Relaxed structures from a DFT study of an adlayer of NiCp on Ni(111)

They can include metastable forms and reference structures, such as a clean host or a free molecule. Learned potentials proposed many of the starting structures, and made any amorphous part.

A slab (C20H20Ni104, net moment 64 μB), relaxed in rev-vdW-DF2 with the first 50 atoms held:
144
Lattice="12.3637 0 0 -6.1818 10.7072 0 0 0 25" pbc="T T F"
Ni 0 0 6
Ni 2.473 0 6
Ni 4.946 0 6
Ni 7.418 0 6
Ni 9.891 0 6
Ni -1.236 2.141 6
Ni 1.236 2.141 6
Ni 3.709 2.141 6
Ni 6.182 2.141 6
Ni 8.655 2.141 6
Ni -2.473 4.283 6
Ni 0 4.283 6
Ni 2.473 4.283 6
Ni 4.946 4.283 6
Ni 7.418 4.283 6
Ni -3.709 6.424 6
Ni -1.236 6.424 6
Ni 1.236 6.424 6
Ni 3.709 6.424 6
Ni 6.182 6.424 6
Ni -4.946 8.566 6
Ni -2.473 8.566 6
Ni 0 8.566 6
Ni 2.473 8.566 6
Ni 4.946 8.566 6
Ni 0 1.428 8.019
Ni 2.473 1.428 8.019
Ni 4.946 1.428 8.019
Ni 7.418 1.428 8.019
Ni 9.891 1.428 8.019
Ni -1.236 3.569 8.019
Ni 1.236 3.569 8.019
Ni 3.709 3.569 8.019
Ni 6.182 3.569 8.019
Ni 8.655 3.569 8.019
Ni -2.473 5.71 8.019
Ni 0 5.71 8.019
Ni 2.473 5.71 8.019
Ni 4.946 5.71 8.019
Ni 7.418 5.71 8.019
Ni -3.709 7.852 8.019
Ni -1.236 7.852 8.019
Ni 1.236 7.852 8.019
Ni 3.709 7.852 8.019
Ni 6.182 7.852 8.019
Ni -4.946 9.993 8.019
Ni -2.473 9.993 8.019
Ni 0 9.993 8.019
Ni 2.473 9.993 8.019
Ni 4.946 9.993 8.019
Ni 1.248 0.708 9.992
Ni 3.709 0.711 10.042
Ni 6.184 0.709 10.037
Ni 11.103 0.723 10.02
Ni 4.946 2.843 10.032
Ni 7.415 2.848 10.027
Ni -0.02 2.871 10.02
Ni 2.481 2.876 10.039
Ni 9.878 2.863 10.03
Ni 3.7 4.986 10.027
Ni 6.17 5.004 10.007
Ni 8.659 5.003 10.027
Ni -2.467 7.139 10.036
Ni 0.014 7.127 10.045
Ni 2.464 7.143 10.04
Ni 7.429 7.145 10.031
Ni 4.95 7.151 10.027
Ni -3.708 9.282 10.041
Ni -1.232 9.277 10.033
Ni 1.253 9.273 10.044
Ni 6.168 9.263 10.039
Ni 8.664 0.698 10.057
Ni -1.218 4.996 10.059
Ni 1.24 4.979 10.075
Ni 3.726 9.285 10.074
Ni -0.022 0.042 11.915
Ni 1.189 2.139 11.916
Ni 7.401 0.01 12.029
Ni 11.09 2.163 12.021
Ni 4.969 4.272 12.004
Ni 7.394 4.297 11.994
Ni -1.255 6.435 12.029
Ni 3.748 6.402 11.951
Ni 6.203 6.41 12.004
Ni 8.654 6.42 12.05
Ni 0.023 8.553 12.032
Ni 4.944 0.02 12.06
Ni 3.72 2.129 12.053
Ni 6.187 2.145 12.053
Ni 8.639 2.143 12.053
Ni 9.879 4.295 12.056
Ni 1.238 6.411 12.079
Ni -4.929 8.564 12.053
Ni -2.493 8.557 12.056
Ni 2.486 8.57 12.077
Ni -3.705 10.706 12.113
Ni 9.922 0.028 12.173
Ni -0.009 4.242 12.176
Ni 2.537 4.283 12.209
Ni 4.979 8.51 12.208
Ni 2.127 1.628 13.87
Ni 8.515 3.639 13.882
C 1.441 5.106 13.875
C 3.722 9.045 13.873
Ni -1.205 9.252 13.89
Ni -5.291 10.199 13.87
H 1.275 6.209 13.984
H 2.686 8.634 13.979
C 0.38 4.153 14.21
C 4.012 10.442 14.206
C 2.712 4.51 14.259
C 4.876 8.247 14.26
H 9.407 0.439 14.49
H -0.624 4.479 14.497
H 3.611 5.097 14.461
H 4.82 7.176 14.463
C 1.018 3.037 14.921
C 5.297 10.454 14.919
C 2.429 3.273 14.981
C 5.802 9.116 14.983
H 6.038 3.411 15.3
H 7.272 5.821 15.254
C 7.752 4.86 15.431
C 7.1 3.588 15.455
H 11.734 0.546 15.616
H 5.645 0.726 15.636
H 0.459 2.413 15.619
C 9.15 4.643 15.63
H -0.414 7.053 15.572
H -3.015 7.826 15.604
C -0.779 8.077 15.597
C -2.149 8.484 15.628
C 0.031 9.257 15.608
H 1.118 9.287 15.596
C -0.84 10.39 15.643
H 7.92 1.517 15.745
C 8.098 2.587 15.672
H 3.117 2.867 15.732
H -2.449 5.416 15.658
H 6.498 8.727 15.736
C -2.185 9.91 15.668
H -3.084 10.526 15.682
C 9.365 3.238 15.78
H 10.323 2.751 15.949

A slab (C20H20Ni104, net moment 65 μB), relaxed in rev-vdW-DF2 with the first 50 atoms held:
144
Lattice="12.3637 0 0 -6.1818 10.7072 0 0 0 25" pbc="T T F"
Ni 0 0 6
Ni 2.473 0 6
Ni 4.946 0 6
Ni 7.418 0 6
Ni 9.891 0 6
Ni -1.236 2.141 6
Ni 1.236 2.141 6
Ni 3.709 2.141 6
Ni 6.182 2.141 6
Ni 8.655 2.141 6
Ni -2.473 4.283 6
Ni 0 4.283 6
Ni 2.473 4.283 6
Ni 4.946 4.283 6
Ni 7.418 4.283 6
Ni -3.709 6.424 6
Ni -1.236 6.424 6
Ni 1.236 6.424 6
Ni 3.709 6.424 6
Ni 6.182 6.424 6
Ni -4.946 8.566 6
Ni -2.473 8.566 6
Ni 0 8.566 6
Ni 2.473 8.566 6
Ni 4.946 8.566 6
Ni 0 1.428 8.019
Ni 2.473 1.428 8.019
Ni 4.946 1.428 8.019
Ni 7.418 1.428 8.019
Ni 9.891 1.428 8.019
Ni -1.236 3.569 8.019
Ni 1.236 3.569 8.019
Ni 3.709 3.569 8.019
Ni 6.182 3.569 8.019
Ni 8.655 3.569 8.019
Ni -2.473 5.71 8.019
Ni 0 5.71 8.019
Ni 2.473 5.71 8.019
Ni 4.946 5.71 8.019
Ni 7.418 5.71 8.019
Ni -3.709 7.852 8.019
Ni -1.236 7.852 8.019
Ni 1.236 7.852 8.019
Ni 3.709 7.852 8.019
Ni 6.182 7.852 8.019
Ni -4.946 9.993 8.019
Ni -2.473 9.993 8.019
Ni 0 9.993 8.019
Ni 2.473 9.993 8.019
Ni 4.946 9.993 8.019
Ni 1.233 0.736 10.044
Ni 3.712 0.711 10.038
Ni 6.185 0.717 10.037
Ni 8.654 0.711 10.031
Ni 11.128 0.73 10.046
Ni 2.474 2.843 10.033
Ni 9.902 2.85 10.044
Ni 4.95 2.855 10.047
Ni 7.42 2.853 10.027
Ni 3.713 4.988 10.011
Ni 6.172 5.003 10.025
Ni 8.655 5 10.015
Ni -2.471 7.128 10.009
Ni 0.005 7.138 10.04
Ni 2.469 7.136 10.033
Ni 4.946 7.145 10.023
Ni 7.412 7.145 10.035
Ni -3.716 9.287 10.024
Ni -1.233 9.283 10.03
Ni 1.233 9.283 10.039
Ni 3.707 9.28 10.038
Ni 6.179 9.284 10.038
Ni 0.013 2.866 10.074
Ni -1.231 4.988 10.052
Ni 1.218 4.989 10.056
Ni 2.468 0.002 12.048
Ni 7.415 0.003 12.038
Ni 9.889 0.003 12.033
Ni 3.735 2.125 12.04
Ni 8.674 2.121 12.043
Ni 2.508 4.258 11.975
Ni 7.405 4.338 11.995
Ni 9.829 4.3 12.017
Ni -3.719 6.441 12.015
Ni -1.258 6.449 12.012
Ni 3.727 6.404 12.01
Ni 6.175 6.446 12.04
Ni -2.481 8.543 11.995
Ni -0.01 8.58 12.049
Ni -6.175 10.696 12.008
Ni 4.952 0.004 12.072
Ni -1.23 2.143 12.09
Ni 6.187 2.134 12.067
Ni 4.953 4.287 12.058
Ni 1.226 6.451 12.062
Ni -4.942 8.579 12.051
Ni 2.458 8.578 12.055
Ni 4.943 8.567 12.06
Ni 1.288 2.165 12.152
Ni -0.06 4.332 12.204
C -0.154 3.007 13.882
Ni 7.495 3.005 13.861
Ni 2.49 5.526 13.876
Ni 3.635 7.743 13.937
Ni -2.503 9.844 13.882
H -0.999 2.286 14.017
C 1.231 2.609 14.155
C -0.299 4.402 14.262
H 1.49 1.591 14.467
H -1.264 4.858 14.492
C 1.882 3.751 14.817
C 0.932 4.816 14.934
H 5.546 9.651 14.906
H 2.925 10.284 15.01
H 5.76 4.855 15.139
H -3.7 7.611 15.211
H -0.997 7.799 15.174
C 4.747 8.991 15.238
H 8.434 5.278 15.341
C 3.358 9.329 15.3
C 6.515 4.104 15.365
C -3.118 8.509 15.403
C -1.691 8.61 15.386
H 5.309 2.216 15.492
C 6.276 2.707 15.549
H 2.757 3.605 15.458
C 7.926 4.324 15.459
C -1.344 9.974 15.637
C 8.555 3.065 15.706
H 0.923 5.59 15.71
H 5.834 7.089 15.72
C 4.897 7.635 15.656
C -3.649 9.808 15.67
H -0.336 10.378 15.664
C 3.627 0.006 15.818
C 7.535 2.066 15.764
H 9.622 2.897 15.83
C 2.644 8.179 15.751
H -4.703 10.06 15.755
H 1.569 8.116 15.903
H 7.693 1.008 15.951
H 3.544 1.066 16.043
C 3.597 7.124 15.968
H 3.387 6.146 16.399

A slab (C25H25Ni105, net moment 64.7 μB), relaxed in rev-vdW-DF2 with the first 50 atoms held:
155
Lattice="12.3637 0 0 -6.1818 10.7072 0 0 0 25" pbc="T T F"
Ni 0 0 6
Ni 2.473 0 6
Ni 4.946 0 6
Ni 7.418 0 6
Ni 9.891 0 6
Ni -1.236 2.141 6
Ni 1.236 2.141 6
Ni 3.709 2.141 6
Ni 6.182 2.141 6
Ni 8.655 2.141 6
Ni -2.473 4.283 6
Ni 0 4.283 6
Ni 2.473 4.283 6
Ni 4.946 4.283 6
Ni 7.418 4.283 6
Ni -3.709 6.424 6
Ni -1.236 6.424 6
Ni 1.236 6.424 6
Ni 3.709 6.424 6
Ni 6.182 6.424 6
Ni -4.946 8.566 6
Ni -2.473 8.566 6
Ni 0 8.566 6
Ni 2.473 8.566 6
Ni 4.946 8.566 6
Ni 0 1.428 8.019
Ni 2.473 1.428 8.019
Ni 4.946 1.428 8.019
Ni 7.418 1.428 8.019
Ni 9.891 1.428 8.019
Ni -1.236 3.569 8.019
Ni 1.236 3.569 8.019
Ni 3.709 3.569 8.019
Ni 6.182 3.569 8.019
Ni 8.655 3.569 8.019
Ni -2.473 5.71 8.019
Ni 0 5.71 8.019
Ni 2.473 5.71 8.019
Ni 4.946 5.71 8.019
Ni 7.418 5.71 8.019
Ni -3.709 7.852 8.019
Ni -1.236 7.852 8.019
Ni 1.236 7.852 8.019
Ni 3.709 7.852 8.019
Ni 6.182 7.852 8.019
Ni -4.946 9.993 8.019
Ni -2.473 9.993 8.019
Ni 0 9.993 8.019
Ni 2.473 9.993 8.019
Ni 4.946 9.993 8.019
Ni 1.235 0.71 10.02
Ni 3.716 0.712 10.025
Ni 6.19 0.71 10.035
Ni 8.671 0.701 10.043
Ni 11.115 0.687 10.048
Ni 4.936 2.849 10.014
Ni 0.004 2.861 10.006
Ni 2.474 2.862 10.023
Ni 7.404 2.865 10.003
Ni 9.885 2.863 10.024
Ni 3.7 5.007 10.026
Ni 6.181 5.004 10.023
Ni 4.942 7.142 10.029
Ni 7.424 7.144 10.016
Ni 2.466 7.154 10.041
Ni -3.692 9.266 10.041
Ni -1.235 9.274 10.043
Ni 1.237 9.286 10.037
Ni 6.19 9.286 10.034
Ni -1.244 4.994 10.081
Ni 1.224 4.997 10.053
Ni 8.666 4.987 10.053
Ni -2.458 7.137 10.063
Ni -0.012 7.131 10.062
Ni 3.71 9.288 10.053
Ni 11.123 2.108 11.936
Ni 4.941 -0.001 12.031
Ni 3.706 2.14 12.03
Ni 1.271 2.157 12.011
Ni 6.142 2.161 12.005
Ni 8.576 2.166 11.957
Ni 2.49 4.292 12.04
Ni 4.928 4.265 12.01
Ni 7.368 4.298 12.035
Ni 1.256 6.438 12.03
Ni 6.191 6.444 12.041
Ni 8.614 6.454 11.992
Ni 4.986 8.55 12.013
Ni -4.928 8.567 12.03
Ni -0.009 8.576 12.043
Ni 2.468 8.562 12.049
Ni -3.678 10.689 12.004
Ni 0.025 0.004 12.078
Ni 7.401 0.072 12.079
Ni 0.02 4.253 12.097
Ni 3.714 6.425 12.056
Ni -2.44 8.573 12.146
Ni 9.864 4.232 12.188
Ni -1.244 6.436 12.184
Ni 9.946 0.001 12.258
C -1.479 5.13 13.722
C 2.525 9.811 13.749
H 2.252 8.714 13.837
Ni 1.392 0.728 13.915
Ni 9.778 2.337 13.943
Ni -0.099 2.55 13.939
Ni 5.008 5.619 13.878
H -1.49 6.32 13.883
C 7.692 0.13 14.062
Ni -0.82 8.056 14.205
C 9.686 4.531 14.341
H 8.719 5.039 14.344
C 3.78 10.256 14.323
H 0.471 10.571 14.27
C -0.31 4.501 14.402
H 0.641 5.031 14.455
H 4.631 9.596 14.491
H -3.277 9.25 14.671
H 4.012 0.991 14.921
C 8.343 1.136 14.891
C 9.7 0.731 15.124
C -3.76 10.119 15.104
C 3.011 0.712 15.242
H 4.655 3.183 15.34
C 10.104 3.657 15.415
H 7.766 1.801 15.536
C -0.807 3.653 15.459
C 4.808 4.25 15.477
H 7.042 4.421 15.542
H 2.718 5.056 15.488
C 6.071 4.908 15.573
C 3.786 5.244 15.552
H 6.551 9.367 15.611
C -5.102 10.189 15.581
C 5.831 6.311 15.703
C 4.417 6.521 15.694
C 2.027 1.585 15.788
H 6.597 7.079 15.786
H 3.908 7.48 15.777
H 1.412 9.14 15.812
H 1.161 6.48 15.928
C 0.477 8.598 15.89
C 0.829 0.825 15.997
H 10.284 0.984 16.008
H 2.169 2.638 16.022
C 0.343 7.192 15.984
C -0.82 9.179 16.028
H -1.043 10.24 16.074
C -1.027 6.898 16.222
C -1.746 8.112 16.245
H 9.481 3.419 16.282
H -1.462 5.912 16.348
H -0.243 3.388 16.358
H -2.808 8.208 16.445
H -0.075 1.179 16.481

A slab (C25H25Ni105, net moment 64.7 μB), relaxed in rev-vdW-DF2 with the first 50 atoms held:
155
Lattice="12.3637 0 0 -6.1818 10.7072 0 0 0 25" pbc="T T F"
Ni 0 0 6
Ni 2.473 0 6
Ni 4.946 0 6
Ni 7.418 0 6
Ni 9.891 0 6
Ni -1.236 2.141 6
Ni 1.236 2.141 6
Ni 3.709 2.141 6
Ni 6.182 2.141 6
Ni 8.655 2.141 6
Ni -2.473 4.283 6
Ni 0 4.283 6
Ni 2.473 4.283 6
Ni 4.946 4.283 6
Ni 7.418 4.283 6
Ni -3.709 6.424 6
Ni -1.236 6.424 6
Ni 1.236 6.424 6
Ni 3.709 6.424 6
Ni 6.182 6.424 6
Ni -4.946 8.566 6
Ni -2.473 8.566 6
Ni 0 8.566 6
Ni 2.473 8.566 6
Ni 4.946 8.566 6
Ni 0 1.428 8.019
Ni 2.473 1.428 8.019
Ni 4.946 1.428 8.019
Ni 7.418 1.428 8.019
Ni 9.891 1.428 8.019
Ni -1.236 3.569 8.019
Ni 1.236 3.569 8.019
Ni 3.709 3.569 8.019
Ni 6.182 3.569 8.019
Ni 8.655 3.569 8.019
Ni -2.473 5.71 8.019
Ni 0 5.71 8.019
Ni 2.473 5.71 8.019
Ni 4.946 5.71 8.019
Ni 7.418 5.71 8.019
Ni -3.709 7.852 8.019
Ni -1.236 7.852 8.019
Ni 1.236 7.852 8.019
Ni 3.709 7.852 8.019
Ni 6.182 7.852 8.019
Ni -4.946 9.993 8.019
Ni -2.473 9.993 8.019
Ni 0 9.993 8.019
Ni 2.473 9.993 8.019
Ni 4.946 9.993 8.019
Ni 1.235 0.709 10.02
Ni 3.717 0.712 10.025
Ni 6.191 0.709 10.035
Ni 8.671 0.701 10.044
Ni 11.116 0.686 10.048
Ni 4.936 2.848 10.014
Ni 0.004 2.86 10.005
Ni 2.474 2.862 10.023
Ni 7.404 2.865 10.003
Ni 9.884 2.863 10.023
Ni 3.7 5.007 10.027
Ni 6.181 5.004 10.022
Ni 4.942 7.142 10.029
Ni 7.425 7.144 10.015
Ni 2.466 7.153 10.042
Ni -3.691 9.265 10.041
Ni -1.235 9.273 10.043
Ni 1.237 9.286 10.037
Ni 6.19 9.286 10.035
Ni -1.244 4.993 10.081
Ni 1.224 4.997 10.054
Ni 8.666 4.987 10.053
Ni -2.457 7.136 10.063
Ni -0.012 7.131 10.063
Ni 3.711 9.287 10.053
Ni 11.122 2.109 11.934
Ni 4.941 -0.001 12.03
Ni 3.706 2.139 12.031
Ni 1.271 2.157 12.01
Ni 6.142 2.16 12.005
Ni 8.575 2.166 11.956
Ni 2.49 4.292 12.04
Ni 4.927 4.263 12.008
Ni 7.367 4.298 12.036
Ni 1.257 6.437 12.032
Ni 6.193 6.445 12.038
Ni 8.616 6.454 11.992
Ni -4.927 8.567 12.029
Ni -0.008 8.576 12.043
Ni 2.47 8.561 12.049
Ni 4.987 8.55 12.012
Ni -3.677 10.687 12.002
Ni 0.027 0.006 12.082
Ni 7.401 0.071 12.08
Ni 0.02 4.251 12.097
Ni 3.717 6.423 12.06
Ni -2.438 8.572 12.145
Ni 9.863 4.231 12.189
Ni -1.242 6.433 12.185
Ni 9.947 0.001 12.26
C -1.476 5.125 13.722
H 2.264 8.707 13.837
C 2.533 9.805 13.751
Ni 1.405 0.73 13.917
Ni 9.778 2.329 13.943
Ni -0.101 2.541 13.935
Ni 5.026 5.612 13.878
H -1.484 6.316 13.884
C 7.696 0.12 14.062
Ni -0.808 8.043 14.206
C 9.686 4.531 14.338
H 8.721 5.043 14.342
C 3.785 10.255 14.327
H 0.476 10.556 14.27
C -0.31 4.491 14.403
H 0.643 5.017 14.458
H 4.64 9.599 14.494
H -3.246 9.26 14.665
H 4.021 1.007 14.934
C 8.342 1.128 14.893
C 9.699 0.727 15.129
C -3.738 10.122 15.1
C 3.021 0.718 15.249
H 4.627 3.182 15.338
C 10.099 3.652 15.41
H 7.761 1.793 15.536
C -0.812 3.642 15.457
C 4.808 4.244 15.476
H 7.045 4.36 15.517
H 2.738 5.101 15.508
C 6.087 4.871 15.56
C 3.811 5.262 15.563
H 6.578 9.348 15.594
C -5.083 10.177 15.572
C 5.883 6.28 15.696
C 4.474 6.524 15.7
C 2.028 1.58 15.796
H 6.668 7.029 15.772
H 3.99 7.494 15.79
H 1.422 9.123 15.811
H 1.165 6.465 15.939
C 0.486 8.584 15.89
C 0.835 0.809 15.995
H 10.281 0.983 16.014
H 2.159 2.633 16.037
C 0.349 7.178 15.992
C -0.811 9.168 16.023
H -1.032 10.229 16.065
C -1.022 6.888 16.228
C -1.739 8.103 16.243
H 9.474 3.418 16.277
H -0.251 3.372 16.355
H -1.458 5.902 16.357
H -2.802 8.202 16.439
H -0.075 1.154 16.474

A slab (C25H25Ni105, net moment 65.9 μB), relaxed in rev-vdW-DF2 with the first 50 atoms held:
155
Lattice="12.3637 0 0 -6.1818 10.7072 0 0 0 25" pbc="T T F"
Ni 0 0 6
Ni 2.473 0 6
Ni 4.946 0 6
Ni 7.418 0 6
Ni 9.891 0 6
Ni -1.236 2.141 6
Ni 1.236 2.141 6
Ni 3.709 2.141 6
Ni 6.182 2.141 6
Ni 8.655 2.141 6
Ni -2.473 4.283 6
Ni 0 4.283 6
Ni 2.473 4.283 6
Ni 4.946 4.283 6
Ni 7.418 4.283 6
Ni -3.709 6.424 6
Ni -1.236 6.424 6
Ni 1.236 6.424 6
Ni 3.709 6.424 6
Ni 6.182 6.424 6
Ni -4.946 8.566 6
Ni -2.473 8.566 6
Ni 0 8.566 6
Ni 2.473 8.566 6
Ni 4.946 8.566 6
Ni 0 1.428 8.019
Ni 2.473 1.428 8.019
Ni 4.946 1.428 8.019
Ni 7.418 1.428 8.019
Ni 9.891 1.428 8.019
Ni -1.236 3.569 8.019
Ni 1.236 3.569 8.019
Ni 3.709 3.569 8.019
Ni 6.182 3.569 8.019
Ni 8.655 3.569 8.019
Ni -2.473 5.71 8.019
Ni 0 5.71 8.019
Ni 2.473 5.71 8.019
Ni 4.946 5.71 8.019
Ni 7.418 5.71 8.019
Ni -3.709 7.852 8.019
Ni -1.236 7.852 8.019
Ni 1.236 7.852 8.019
Ni 3.709 7.852 8.019
Ni 6.182 7.852 8.019
Ni -4.946 9.993 8.019
Ni -2.473 9.993 8.019
Ni 0 9.993 8.019
Ni 2.473 9.993 8.019
Ni 4.946 9.993 8.019
Ni 1.25 0.712 10.037
Ni 6.179 0.722 10.026
Ni 8.66 0.73 10.031
Ni 11.138 0.702 10.001
Ni 0.019 2.852 10.035
Ni 7.422 2.857 10.044
Ni 9.892 2.867 10.025
Ni -1.233 4.992 10.042
Ni 6.176 4.996 10.021
Ni 8.641 5.01 10.047
Ni -2.469 7.129 10.035
Ni 0.002 7.13 10.041
Ni 2.462 7.131 10.028
Ni 4.93 7.133 10.032
Ni 7.416 7.133 10.032
Ni -3.703 9.275 10.016
Ni -1.22 9.285 10.022
Ni 1.237 9.286 10.02
Ni 3.71 9.282 10.015
Ni 6.174 9.275 10.015
Ni 3.703 0.726 10.065
Ni 2.492 2.861 10.078
Ni 4.94 2.854 10.054
Ni 1.242 4.979 10.076
Ni 3.685 5 10.051
Ni 7.433 0.025 12.007
Ni 9.895 0.005 12.003
Ni 11.138 2.097 11.974
Ni 4.945 4.343 12.004
Ni 7.404 4.293 12.039
Ni -1.235 6.417 12.049
Ni 6.168 6.443 12.012
Ni -2.4 8.545 11.999
Ni 7.359 8.547 12.008
Ni 0.028 8.564 12.039
Ni 2.486 8.608 11.995
Ni 4.93 8.575 12.035
Ni -1.203 10.694 12.019
Ni 6.169 10.683 12.009
Ni 1.23 2.111 12.054
Ni 6.219 2.131 12.052
Ni 8.687 2.164 12.08
Ni -0.075 4.269 12.088
Ni 9.858 4.325 12.051
Ni 1.22 6.408 12.06
Ni -3.716 6.467 12.089
Ni 3.693 6.461 12.085
Ni -3.707 10.604 12.055
Ni 3.762 2.138 12.191
Ni 2.454 4.292 12.217
C 2.26 2.583 13.728
H 1.287 1.973 13.8
Ni -1.549 3.27 13.897
Ni -3.688 8.788 13.873
Ni 5.272 3.125 14.015
Ni 2.343 7.338 13.956
Ni 3.865 5.157 14.116
H 3.512 0.781 14.246
C 3.439 1.869 14.283
H 7.355 4.393 14.279
H 5.833 6.531 14.4
H -0.109 8.886 14.415
C 2.185 3.871 14.468
H 1.243 4.415 14.541
H 2.242 10.189 14.677
C 0.788 8.493 14.899
H 10.695 0.604 14.976
H 8.459 2.131 15.001
C 6.494 4.441 14.968
C 5.682 5.675 15.07
C 2.03 9.19 15.052
C 10.638 1.65 15.27
C 9.457 2.462 15.28
C 3.928 2.613 15.419
H 7.99 6.475 15.428
C 3.149 3.828 15.534
C 0.919 7.218 15.525
H -1.827 7.354 15.534
C -4.061 7.509 15.518
H 6.35 8.623 15.545
H 0.154 6.448 15.563
C -2.714 7.977 15.578
C -4.928 8.643 15.586
C -0.632 2.464 15.677
C 9.832 3.779 15.7
C -2.743 9.398 15.684
C -4.115 9.81 15.685
H 1.708 0.127 15.754
H 0.401 2.145 15.788
H 9.164 4.624 15.831
C 2.922 8.35 15.771
H -1.873 10.048 15.759
C -1.128 3.777 15.939
C 2.233 7.13 16.071
H 3.94 8.603 16.056
H 4.455 2.158 16.257
C 6.549 3.887 16.288
H -0.541 4.615 16.306
C 5.333 5.812 16.437
H 3.07 4.38 16.466
H 7.077 2.979 16.572
H 2.617 6.313 16.669
H 4.787 6.646 16.87
C 5.824 4.709 17.16
H 5.661 4.521 18.221

A slab (C30H30Ni106, net moment 63.7 μB), relaxed in rev-vdW-DF2 with the first 50 atoms held:
166
Lattice="12.3637 0 0 -6.1818 10.7072 0 0 0 25" pbc="T T F"
Ni 0 0 6
Ni 2.473 0 6
Ni 4.946 0 6
Ni 7.418 0 6
Ni 9.891 0 6
Ni -1.236 2.141 6
Ni 1.236 2.141 6
Ni 3.709 2.141 6
Ni 6.182 2.141 6
Ni 8.655 2.141 6
Ni -2.473 4.283 6
Ni 0 4.283 6
Ni 2.473 4.283 6
Ni 4.946 4.283 6
Ni 7.418 4.283 6
Ni -3.709 6.424 6
Ni -1.236 6.424 6
Ni 1.236 6.424 6
Ni 3.709 6.424 6
Ni 6.182 6.424 6
Ni -4.946 8.566 6
Ni -2.473 8.566 6
Ni 0 8.566 6
Ni 2.473 8.566 6
Ni 4.946 8.566 6
Ni 0 1.428 8.019
Ni 2.473 1.428 8.019
Ni 4.946 1.428 8.019
Ni 7.418 1.428 8.019
Ni 9.891 1.428 8.019
Ni -1.236 3.569 8.019
Ni 1.236 3.569 8.019
Ni 3.709 3.569 8.019
Ni 6.182 3.569 8.019
Ni 8.655 3.569 8.019
Ni -2.473 5.71 8.019
Ni 0 5.71 8.019
Ni 2.473 5.71 8.019
Ni 4.946 5.71 8.019
Ni 7.418 5.71 8.019
Ni -3.709 7.852 8.019
Ni -1.236 7.852 8.019
Ni 1.236 7.852 8.019
Ni 3.709 7.852 8.019
Ni 6.182 7.852 8.019
Ni -4.946 9.993 8.019
Ni -2.473 9.993 8.019
Ni 0 9.993 8.019
Ni 2.473 9.993 8.019
Ni 4.946 9.993 8.019
Ni 1.237 0.716 10.041
Ni 3.703 0.718 10.035
Ni 6.195 0.699 10.03
Ni 8.654 0.702 10.032
Ni 11.135 0.728 10.041
Ni 2.462 2.858 10.032
Ni 4.935 2.852 10.002
Ni 7.418 2.864 10.032
Ni 9.9 2.862 10.015
Ni 3.71 4.993 10.005
Ni 6.202 4.987 10.041
Ni -2.474 7.125 10.046
Ni -0.009 7.133 10.042
Ni 2.46 7.135 10.023
Ni 4.955 7.137 10.014
Ni 7.441 7.136 10.043
Ni -3.711 9.287 10.035
Ni -1.235 9.276 10.003
Ni 1.25 9.295 10.042
Ni 3.716 9.272 10.031
Ni 6.179 9.274 10.036
Ni -0.01 2.872 10.055
Ni -1.228 5.016 10.083
Ni 1.214 4.998 10.058
Ni 8.633 4.994 10.069
Ni 4.925 0.011 12.002
Ni 1.237 2.141 12.042
Ni 3.697 2.144 12.05
Ni 6.139 2.133 11.964
Ni 8.666 2.116 11.969
Ni -2.483 4.306 12.001
Ni 2.481 4.314 11.981
Ni 4.943 4.272 12.022
Ni 3.726 6.421 11.985
Ni 6.191 6.428 11.971
Ni -2.469 8.611 12.002
Ni 0.029 8.596 11.959
Ni 3.721 10.681 11.991
Ni 2.467 0.012 12.105
Ni 11.107 2.141 12.107
Ni 1.242 6.44 12.082
Ni 4.944 8.548 12.067
Ni 2.486 8.563 12.052
Ni 7.386 8.587 12.061
Ni 6.191 10.65 12.055
Ni 7.413 0.047 12.195
Ni -0.01 4.31 12.224
Ni 8.636 6.374 12.153
Ni -1.237 6.479 12.18
Ni 7.42 4.197 12.266
C 0.189 2.595 13.712
C -2.35 7.574 13.696
H -2.563 8.718 13.699
H 1.526 9.983 13.731
H 1.123 1.923 13.779
Ni 9.628 2.984 13.928
C 5.137 4.282 13.944
Ni 2.641 7.101 13.934
Ni 4.985 1.373 13.985
Ni 7.363 2.131 14.046
H 4.721 5.297 14.04
C -3.514 6.773 14.135
Ni -4.869 10.017 14.068
H 11.269 0.819 14.232
Ni -1.425 5.016 14.221
H 7.851 7.232 14.171
C -1.015 1.908 14.28
C 7.251 0.093 14.397
H 7.19 5.008 14.443
C 0.326 3.848 14.487
C 6.518 4.15 14.456
H 1.262 4.408 14.52
C 4.348 3.222 14.613
H 3.257 3.253 14.644
C -1.232 7.176 14.555
H -0.258 7.66 14.553
H -0.919 9.771 14.612
C -0.232 10.514 15.026
C -3.061 5.964 15.249
H 3.802 9.326 15.193
H 5.179 7.01 15.272
C 8.103 0.61 15.442
H 9.182 0.697 15.351
C -1.463 2.655 15.441
C 3.391 8.354 15.44
C 6.508 3.199 15.534
C 4.118 7.126 15.477
C 5.161 2.643 15.63
C -0.6 3.808 15.588
C -1.743 6.37 15.617
H 3.415 0.625 15.682
C 2.025 8.064 15.738
C 2.5 0.046 15.784
C 3.201 6.082 15.798
H 1.219 8.781 15.829
C 1.186 0.573 15.891
H 0.93 1.626 15.932
H 3.444 5.033 15.927
H 8.649 5.373 15.893
C 1.912 6.662 15.944
H -2.926 8.651 15.869
C -3.766 9.337 15.854
C -5.14 8.984 15.977
C 6.462 10.188 15.999
H 6.832 7.978 16.1
H 5.389 10.258 16.143
H 1 6.126 16.19
H 10.348 2.228 16.281
C 6.121 0.016 16.433
H 7.21 3.208 16.367
H 4.788 2.139 16.518
H -0.439 4.299 16.548
H -1.263 6.194 16.578
C 7.396 0.51 16.678
H -0.83 10.55 17.186
H 7.795 0.783 17.655
